Relaxed structures: Fm-3m Li2Te(111) on P41212 TeO2(100)

2 cells of Li2Te(111) on 1 of TeO2(100), with [10-1] along [010]; the film is strained by +4.2% and −4.3% in the plane and +0.3% along its normal. The learned potential PET-MAD placed the film on the substrate, for up to three pairs of terminations. DFT then relaxed up to 6 Å on each side of the interface, with the rest of the substrate held and the rest of the film rigid, and the same atoms of each slab alone.

The interface (20 Li, 32 O and 26 Te atoms), relaxed in r2SCAN+rVV10:
78
Lattice="4.7759 0 0 0 7.6001 0 0 0 50.4" pbc="T T F"
Te 4.676 7.51 7.024
O 3.181 6.397 7.199
O 4.06 1.507 7.762
O 1.652 4.142 7.995
O 0.884 6.99 8.583
Te 2.242 5.553 8.981
Te 2.477 2.028 9.233
O 3.623 3.411 9.817
O 3.119 0.584 10.323
O 0.723 5.252 10.416
O 1.242 2.409 10.879
Te 0.116 3.823 11.483
Te 4.643 0.014 11.644
O 3.517 6.19 12.194
O 1.731 4.289 12.744
O 4.119 1.411 12.821
O 1.155 7.111 13.32
Te 2.279 5.7 13.867
Te 2.497 1.9 14.086
O 3.62 3.311 14.633
O 0.656 5.211 15.132
O 3.044 0.489 15.209
O 1.233 2.389 15.708
Te 0.109 3.8 16.255
Te 4.667 0 16.474
O 3.543 6.189 17.021
O 1.731 4.289 17.52
O 4.119 1.411 17.597
O 1.155 7.111 18.096
Te 2.279 5.7 18.643
Te 2.497 1.9 18.862
O 3.62 3.311 19.409
O 0.656 5.211 19.908
O 3.044 0.489 19.985
O 1.197 2.342 20.456
Te 0.12 3.783 21.027
Te 4.607 7.558 21.286
O 3.376 6.229 21.774
O 1.78 4.218 22.215
O 4.14 1.389 22.422
O 0.952 6.916 23.079
Te 2.243 5.553 23.47
Te 2.402 1.742 23.629
O 3.319 3.233 24.383
O 0.75 4.83 24.673
Li 0.046 0.045 24.813
O 2.985 0.391 24.774
O 0.826 1.907 25.014
Te 0.09 3.485 25.844
Li 2.413 0.35 26.6
Te 4.731 6.601 27.643
Te 2.219 2.842 27.92
Li 2.332 5.5 28.654
Li 4.688 1.505 28.773
Li 4.675 6.62 30.484
Li 2.21 2.897 30.683
Te 4.614 1.626 31.529
Te 2.269 5.468 31.516
Li 2.249 0.432 32.468
Li 4.637 4.232 32.468
Li 4.64 1.626 34.329
Li 2.252 5.426 34.329
Te 2.25 0.396 35.277
Te 4.638 4.196 35.277
Li 2.249 2.966 36.222
Li 4.637 6.766 36.222
Li 2.252 0.36 38.083
Li 4.64 4.16 38.083
Te 2.25 2.929 39.031
Te 4.638 6.73 39.031
Li 4.635 1.714 39.977
Li 2.247 5.514 39.977
Li 2.26 2.928 41.806
Li 4.648 6.728 41.806
Te 4.64 1.691 42.789
Te 2.252 5.491 42.789
Li 2.253 0.473 43.465
Li 4.641 4.273 43.465

The strained slab of Fm-3m Li2Te(111) alone (20 Li and 10 Te atoms), relaxed in r2SCAN+rVV10:
30
Lattice="4.7759 0 0 0 7.6001 0 0 0 30.24" pbc="T T F"
Li 4.684 4.077 6.948
Li 2.294 0.277 6.951
Te 2.294 2.859 7.619
Te 4.683 6.659 7.62
Li 4.684 1.62 8.604
Li 2.301 5.417 8.603
Li 2.289 2.84 10.423
Li 4.684 6.637 10.426
Te 4.676 1.625 11.381
Te 2.289 5.426 11.38
Li 2.288 0.415 12.294
Li 4.676 4.215 12.294
Li 4.679 1.609 14.155
Li 2.291 5.409 14.155
Te 2.289 0.378 15.103
Te 4.677 4.178 15.103
Li 2.288 2.948 16.049
Li 4.676 6.748 16.049
Li 2.291 0.342 17.909
Li 4.679 4.142 17.909
Te 2.289 2.912 18.857
Te 4.677 6.712 18.857
Li 4.674 1.696 19.803
Li 2.286 5.496 19.803
Li 2.299 2.911 21.632
Li 4.687 6.711 21.632
Te 4.679 1.673 22.615
Te 2.291 5.473 22.615
Li 2.292 0.455 23.292
Li 4.68 4.255 23.292
